Relaxed structures from a DFT study of acac adsorbed on Mo(111)

They can include metastable forms and reference structures, such as a clean host or a free molecule. Learned potentials proposed many of the starting structures, and made any amorphous part.

A slab (C5H7Mo84O2), relaxed in rev-vdW-DF2 with the first 42 atoms held:
98
Lattice="11.7814 0 0 -5.8907 10.203 0 0 0 27.5" pbc="T T F"
Mo 9.257 0.486 6
Mo 1.683 1.943 6
Mo 5.891 3.401 6
Mo -1.683 4.859 6
Mo 2.525 6.316 6
Mo 6.732 7.774 6
Mo -0.841 9.231 6
Mo 6.732 0.972 6.909
Mo -0.841 2.429 6.909
Mo 3.366 3.887 6.909
Mo 7.574 5.344 6.909
Mo 0 6.802 6.909
Mo 4.208 8.26 6.909
Mo -3.366 9.717 6.909
Mo 0 0 7.818
Mo 4.208 1.458 7.818
Mo 8.415 2.915 7.818
Mo 0.842 4.373 7.818
Mo 5.049 5.83 7.818
Mo -2.525 7.288 7.818
Mo 1.683 8.745 7.818
Mo 9.257 0.486 8.727
Mo 1.683 1.943 8.727
Mo 5.891 3.401 8.727
Mo -1.683 4.859 8.727
Mo 2.525 6.316 8.727
Mo 6.732 7.774 8.727
Mo -0.841 9.231 8.727
Mo 6.732 0.972 9.636
Mo -0.841 2.429 9.636
Mo 3.366 3.887 9.636
Mo 7.574 5.344 9.636
Mo 0 6.802 9.636
Mo 4.208 8.26 9.636
Mo -3.366 9.717 9.636
Mo 0 0 10.545
Mo 4.208 1.458 10.545
Mo 8.415 2.915 10.545
Mo 0.842 4.373 10.545
Mo 5.049 5.83 10.545
Mo -2.525 7.288 10.545
Mo 1.683 8.745 10.545
Mo 9.257 0.483 11.471
Mo 1.678 1.945 11.473
Mo 5.891 3.403 11.457
Mo -1.684 4.861 11.469
Mo 2.525 6.313 11.468
Mo 6.735 7.773 11.47
Mo -0.84 9.232 11.469
Mo 6.733 0.971 12.375
Mo -0.844 2.426 12.403
Mo 3.352 3.883 12.358
Mo 7.581 5.348 12.359
Mo -0.004 6.795 12.389
Mo 4.208 8.239 12.408
Mo -3.364 9.718 12.398
Mo 4.195 1.473 13.282
Mo 8.41 2.929 13.288
Mo 0.844 4.357 13.31
Mo 5.053 5.809 13.307
Mo -2.536 7.281 13.305
Mo 1.683 8.753 13.305
Mo 5.882 10.197 13.31
Mo 5.889 3.384 14.145
Mo 2.516 6.31 14.247
Mo 6.72 7.765 14.237
Mo 9.256 0.496 14.255
Mo 1.715 1.923 14.259
Mo -1.709 4.826 14.258
Mo -0.86 9.237 14.256
Mo 6.723 0.982 15.015
Mo -0.84 2.412 15.042
Mo -0.009 6.791 15.014
Mo 4.21 8.202 15.043
Mo -3.374 9.706 15.039
Mo 3.352 3.907 15.068
Mo 7.557 5.369 15.065
Mo 1.674 8.728 15.741
Mo 5.873 10.189 15.749
Mo 4.278 1.463 15.848
Mo 8.338 2.878 15.847
Mo 0.77 4.383 15.76
Mo 5.067 5.746 15.841
Mo -2.484 7.337 15.76
O 4.072 4.286 17.053
O 6.765 5.263 17.059
H 3.072 1.478 17.549
C 4.658 3.083 17.459
H 9.313 3.676 17.518
C 7.073 3.971 17.482
C 6.057 3.012 17.728
C 3.717 2.175 18.207
C 8.395 3.855 18.195
H 6.379 2.124 18.279
H 2.943 2.761 18.727
H 8.659 4.812 18.672
H 4.237 1.522 18.921
H 8.404 3.049 18.941

A slab (C5H7Mo84O2), relaxed in rev-vdW-DF2 with the first 42 atoms held:
98
Lattice="11.7814 0 0 -5.8907 10.203 0 0 0 27.5" pbc="T T F"
Mo 9.257 0.486 6
Mo 1.683 1.943 6
Mo 5.891 3.401 6
Mo -1.683 4.859 6
Mo 2.525 6.316 6
Mo 6.732 7.774 6
Mo -0.841 9.231 6
Mo 6.732 0.972 6.909
Mo -0.841 2.429 6.909
Mo 3.366 3.887 6.909
Mo 7.574 5.344 6.909
Mo 0 6.802 6.909
Mo 4.208 8.26 6.909
Mo -3.366 9.717 6.909
Mo 0 0 7.818
Mo 4.208 1.458 7.818
Mo 8.415 2.915 7.818
Mo 0.842 4.373 7.818
Mo 5.049 5.83 7.818
Mo -2.525 7.288 7.818
Mo 1.683 8.745 7.818
Mo 9.257 0.486 8.727
Mo 1.683 1.943 8.727
Mo 5.891 3.401 8.727
Mo -1.683 4.859 8.727
Mo 2.525 6.316 8.727
Mo 6.732 7.774 8.727
Mo -0.841 9.231 8.727
Mo 6.732 0.972 9.636
Mo -0.841 2.429 9.636
Mo 3.366 3.887 9.636
Mo 7.574 5.344 9.636
Mo 0 6.802 9.636
Mo 4.208 8.26 9.636
Mo -3.366 9.717 9.636
Mo 0 0 10.545
Mo 4.208 1.458 10.545
Mo 8.415 2.915 10.545
Mo 0.842 4.373 10.545
Mo 5.049 5.83 10.545
Mo -2.525 7.288 10.545
Mo 1.683 8.745 10.545
Mo 9.26 0.484 11.466
Mo 1.688 1.944 11.463
Mo 5.897 3.402 11.465
Mo -1.683 4.858 11.467
Mo 2.524 6.32 11.466
Mo 6.733 7.773 11.466
Mo -0.841 9.231 11.468
Mo 6.732 0.965 12.385
Mo -0.844 2.417 12.395
Mo 3.37 3.891 12.389
Mo 7.588 5.337 12.367
Mo -0.011 6.801 12.406
Mo 4.208 8.254 12.395
Mo -3.352 9.71 12.366
Mo 0.017 -0.001 13.307
Mo 4.19 1.445 13.305
Mo 8.417 2.925 13.307
Mo 0.836 4.377 13.305
Mo 5.064 5.822 13.307
Mo -2.542 7.285 13.306
Mo 1.685 8.74 13.3
Mo 1.674 1.949 14.214
Mo 5.88 3.391 14.22
Mo 6.741 7.767 14.187
Mo 9.25 0.485 14.266
Mo -1.694 4.873 14.255
Mo 2.511 6.316 14.255
Mo -0.861 9.215 14.253
Mo 6.713 0.969 15.013
Mo -0.84 2.405 15.03
Mo 3.373 3.905 15.024
Mo -0.035 6.809 15.039
Mo 4.232 8.25 15.027
Mo 7.559 5.314 15.086
Mo -3.374 9.737 15.085
Mo 0.851 4.37 15.744
Mo 1.694 8.745 15.74
Mo 11.773 0.008 15.806
Mo 4.256 1.513 15.758
Mo 8.435 2.827 15.762
Mo 5.04 5.81 15.806
Mo -2.657 7.31 15.887
H 6.493 7.812 17.045
O 6.79 5.391 17.06
O -4.12 9.952 17.059
C 7.82 6.235 17.528
C -4.29 7.621 17.487
C -3.474 8.789 17.528
H 8.993 4.558 18.199
H -1.753 9.904 18.188
C -2.409 9.096 18.549
C -3.085 5.559 18.551
H -2.161 6.123 18.743
H -1.77 8.226 18.757
H 8.153 5.452 19.508
H -2.873 9.417 19.499

A slab (C5H7Mo84O2), relaxed in rev-vdW-DF2 with the first 42 atoms held:
98
Lattice="11.7814 0 0 -5.8907 10.203 0 0 0 27.5" pbc="T T F"
Mo 9.257 0.486 6
Mo 1.683 1.943 6
Mo 5.891 3.401 6
Mo -1.683 4.859 6
Mo 2.525 6.316 6
Mo 6.732 7.774 6
Mo -0.841 9.231 6
Mo 6.732 0.972 6.909
Mo -0.841 2.429 6.909
Mo 3.366 3.887 6.909
Mo 7.574 5.344 6.909
Mo 0 6.802 6.909
Mo 4.208 8.26 6.909
Mo -3.366 9.717 6.909
Mo 0 0 7.818
Mo 4.208 1.458 7.818
Mo 8.415 2.915 7.818
Mo 0.842 4.373 7.818
Mo 5.049 5.83 7.818
Mo -2.525 7.288 7.818
Mo 1.683 8.745 7.818
Mo 9.257 0.486 8.727
Mo 1.683 1.943 8.727
Mo 5.891 3.401 8.727
Mo -1.683 4.859 8.727
Mo 2.525 6.316 8.727
Mo 6.732 7.774 8.727
Mo -0.841 9.231 8.727
Mo 6.732 0.972 9.636
Mo -0.841 2.429 9.636
Mo 3.366 3.887 9.636
Mo 7.574 5.344 9.636
Mo 0 6.802 9.636
Mo 4.208 8.26 9.636
Mo -3.366 9.717 9.636
Mo 0 0 10.545
Mo 4.208 1.458 10.545
Mo 8.415 2.915 10.545
Mo 0.842 4.373 10.545
Mo 5.049 5.83 10.545
Mo -2.525 7.288 10.545
Mo 1.683 8.745 10.545
Mo 9.262 0.484 11.467
Mo 1.684 1.942 11.469
Mo 5.888 3.404 11.472
Mo -1.689 4.859 11.463
Mo 2.527 6.321 11.464
Mo 6.732 7.771 11.468
Mo -0.841 9.231 11.461
Mo 6.734 0.963 12.389
Mo -0.84 2.432 12.397
Mo 3.357 3.884 12.402
Mo 7.573 5.343 12.4
Mo -0.009 6.787 12.354
Mo 4.204 8.256 12.402
Mo -3.37 9.706 12.4
Mo 4.201 1.462 13.295
Mo 8.41 2.908 13.287
Mo 0.829 4.392 13.269
Mo 5.045 5.832 13.305
Mo -2.507 7.279 13.287
Mo 1.669 8.724 13.294
Mo -5.883 10.199 13.297
Mo -1.699 4.874 14.229
Mo 2.511 6.301 14.247
Mo -0.864 9.22 14.2
Mo 9.255 0.474 14.259
Mo 1.671 1.97 14.278
Mo 5.888 3.414 14.278
Mo 6.764 7.759 14.273
Mo 6.731 0.934 15.009
Mo -0.844 2.449 15.012
Mo 3.335 3.897 15.034
Mo 7.574 5.331 15.041
Mo 4.188 8.267 15.021
Mo -3.356 9.699 15.03
Mo 0.004 6.794 15.059
Mo 4.195 1.463 15.734
Mo 8.4 2.861 15.735
Mo 5.041 5.835 15.747
Mo 5.885 10.191 15.735
Mo 1.646 8.762 15.797
Mo 0.782 4.356 15.86
Mo -2.52 7.246 15.889
O 0.394 7.565 17.026
C -0.897 7.787 17.503
O -0.128 4.828 17.577
H -0.718 9.933 17.596
H 9.502 3.408 17.957
C -1.267 5.291 18.032
C -1.626 6.648 18.022
C -1.053 9.095 18.236
H -2.096 9.275 18.534
H -2.514 6.894 18.617
C -2.149 4.261 18.665
H 8.65 4.656 18.95
H -0.419 9.095 19.145
H -1.647 3.828 19.545

A slab (C5H7Mo84O2), relaxed in rev-vdW-DF2 with the first 42 atoms held:
98
Lattice="11.7814 0 0 -5.8907 10.203 0 0 0 27.5" pbc="T T F"
Mo 9.257 0.486 6
Mo 1.683 1.943 6
Mo 5.891 3.401 6
Mo -1.683 4.859 6
Mo 2.525 6.316 6
Mo 6.732 7.774 6
Mo -0.841 9.231 6
Mo 6.732 0.972 6.909
Mo -0.841 2.429 6.909
Mo 3.366 3.887 6.909
Mo 7.574 5.344 6.909
Mo 0 6.802 6.909
Mo 4.208 8.26 6.909
Mo -3.366 9.717 6.909
Mo 0 0 7.818
Mo 4.208 1.458 7.818
Mo 8.415 2.915 7.818
Mo 0.842 4.373 7.818
Mo 5.049 5.83 7.818
Mo -2.525 7.288 7.818
Mo 1.683 8.745 7.818
Mo 9.257 0.486 8.727
Mo 1.683 1.943 8.727
Mo 5.891 3.401 8.727
Mo -1.683 4.859 8.727
Mo 2.525 6.316 8.727
Mo 6.732 7.774 8.727
Mo -0.841 9.231 8.727
Mo 6.732 0.972 9.636
Mo -0.841 2.429 9.636
Mo 3.366 3.887 9.636
Mo 7.574 5.344 9.636
Mo 0 6.802 9.636
Mo 4.208 8.26 9.636
Mo -3.366 9.717 9.636
Mo 0 0 10.545
Mo 4.208 1.458 10.545
Mo 8.415 2.915 10.545
Mo 0.842 4.373 10.545
Mo 5.049 5.83 10.545
Mo -2.525 7.288 10.545
Mo 1.683 8.745 10.545
Mo 9.256 0.487 11.466
Mo 1.681 1.942 11.471
Mo 5.894 3.404 11.469
Mo -1.681 4.862 11.467
Mo 2.524 6.311 11.47
Mo 6.731 7.775 11.469
Mo -0.845 9.23 11.456
Mo 6.729 0.967 12.376
Mo -0.838 2.425 12.389
Mo 3.365 3.88 12.404
Mo 7.584 5.351 12.411
Mo 0.004 6.788 12.359
Mo 4.2 8.258 12.397
Mo -3.38 9.716 12.358
Mo 4.19 1.444 13.286
Mo 8.4 2.915 13.303
Mo 0.843 4.384 13.308
Mo 5.05 5.828 13.308
Mo -2.516 7.303 13.308
Mo 1.667 8.726 13.283
Mo -5.885 10.198 13.304
Mo -0.84 9.236 14.145
Mo 9.251 0.47 14.25
Mo 6.732 7.772 14.244
Mo 1.714 1.94 14.263
Mo 5.87 3.396 14.252
Mo -1.691 4.86 14.251
Mo 2.516 6.356 14.26
Mo 6.717 0.955 15.01
Mo -0.843 2.428 15.012
Mo 3.365 3.898 15.038
Mo 7.606 5.381 15.046
Mo 4.204 8.261 15.036
Mo -0.023 6.777 15.07
Mo -3.395 9.69 15.069
Mo 8.42 2.916 15.738
Mo 5.053 5.823 15.747
Mo 11.698 0.018 15.76
Mo 4.26 1.414 15.843
Mo 0.852 4.31 15.757
Mo -2.475 7.349 15.846
Mo 1.621 8.811 15.847
O -0.717 7.211 17.055
O -2.896 9.067 17.06
H 3.085 1.853 17.52
H 2.216 7.739 17.543
C 0.036 8.315 17.467
C -1.927 9.977 17.482
C -0.592 9.565 17.735
C 3.407 0.976 18.198
C 1.295 7.946 18.207
H 5.911 0.081 18.284
H 2.456 0.723 18.693
H 1.173 6.979 18.72
H 4.11 1.396 18.928
H 1.604 8.716 18.926

A slab (C5H7Mo84O2), relaxed in rev-vdW-DF2 with the first 42 atoms held:
98
Lattice="11.7814 0 0 -5.8907 10.203 0 0 0 27.5" pbc="T T F"
Mo 9.257 0.486 6
Mo 1.683 1.943 6
Mo 5.891 3.401 6
Mo -1.683 4.859 6
Mo 2.525 6.316 6
Mo 6.732 7.774 6
Mo -0.841 9.231 6
Mo 6.732 0.972 6.909
Mo -0.841 2.429 6.909
Mo 3.366 3.887 6.909
Mo 7.574 5.344 6.909
Mo 0 6.802 6.909
Mo 4.208 8.26 6.909
Mo -3.366 9.717 6.909
Mo 0 0 7.818
Mo 4.208 1.458 7.818
Mo 8.415 2.915 7.818
Mo 0.842 4.373 7.818
Mo 5.049 5.83 7.818
Mo -2.525 7.288 7.818
Mo 1.683 8.745 7.818
Mo 9.257 0.486 8.727
Mo 1.683 1.943 8.727
Mo 5.891 3.401 8.727
Mo -1.683 4.859 8.727
Mo 2.525 6.316 8.727
Mo 6.732 7.774 8.727
Mo -0.841 9.231 8.727
Mo 6.732 0.972 9.636
Mo -0.841 2.429 9.636
Mo 3.366 3.887 9.636
Mo 7.574 5.344 9.636
Mo 0 6.802 9.636
Mo 4.208 8.26 9.636
Mo -3.366 9.717 9.636
Mo 0 0 10.545
Mo 4.208 1.458 10.545
Mo 8.415 2.915 10.545
Mo 0.842 4.373 10.545
Mo 5.049 5.83 10.545
Mo -2.525 7.288 10.545
Mo 1.683 8.745 10.545
Mo 9.252 0.486 11.471
Mo 1.677 1.942 11.464
Mo 5.897 3.406 11.467
Mo -1.685 4.856 11.468
Mo 2.526 6.316 11.465
Mo 6.735 7.781 11.472
Mo -0.843 9.237 11.461
Mo 6.724 0.986 12.379
Mo -0.849 2.417 12.386
Mo 3.365 3.877 12.385
Mo 7.578 5.348 12.399
Mo 0.002 6.796 12.378
Mo 4.204 8.26 12.402
Mo -3.374 9.731 12.379
Mo 4.206 1.459 13.279
Mo 8.389 2.892 13.312
Mo 0.84 4.369 13.294
Mo 5.044 5.833 13.305
Mo -2.534 7.299 13.299
Mo 1.675 8.756 13.298
Mo -5.868 10.191 13.317
Mo 1.685 1.942 14.231
Mo 5.872 3.4 14.225
Mo -0.858 9.258 14.161
Mo 9.236 0.467 14.253
Mo -1.704 4.843 14.253
Mo 2.527 6.324 14.254
Mo 6.748 7.78 14.254
Mo -0.855 2.416 15.016
Mo 3.359 3.866 15.027
Mo 7.581 5.351 15.032
Mo -0.006 6.796 14.997
Mo 4.192 8.256 15.042
Mo 6.681 0.944 15.123
Mo -3.317 9.722 15.127
Mo 0.824 4.363 15.737
Mo 5.037 5.837 15.744
Mo 11.707 0.023 15.765
Mo 8.452 2.97 15.766
Mo -2.453 7.274 15.794
Mo 1.617 8.694 15.791
Mo 4.17 1.531 15.881
O -2.673 8.902 17.066
O 0.802 10.12 17.066
C 5.834 0.896 17.53
C -2.616 10.199 17.538
C 4.459 0.718 17.946
H 7.571 2.156 17.884
H -4.757 10.093 17.901
C 2.045 0.311 18.377
C 6.598 1.914 18.363
H 1.895 1.391 18.504
H 6.039 2.85 18.491
H 4.182 1.513 18.651
H 6.85 1.494 19.353
H -3.773 10.031 19.367
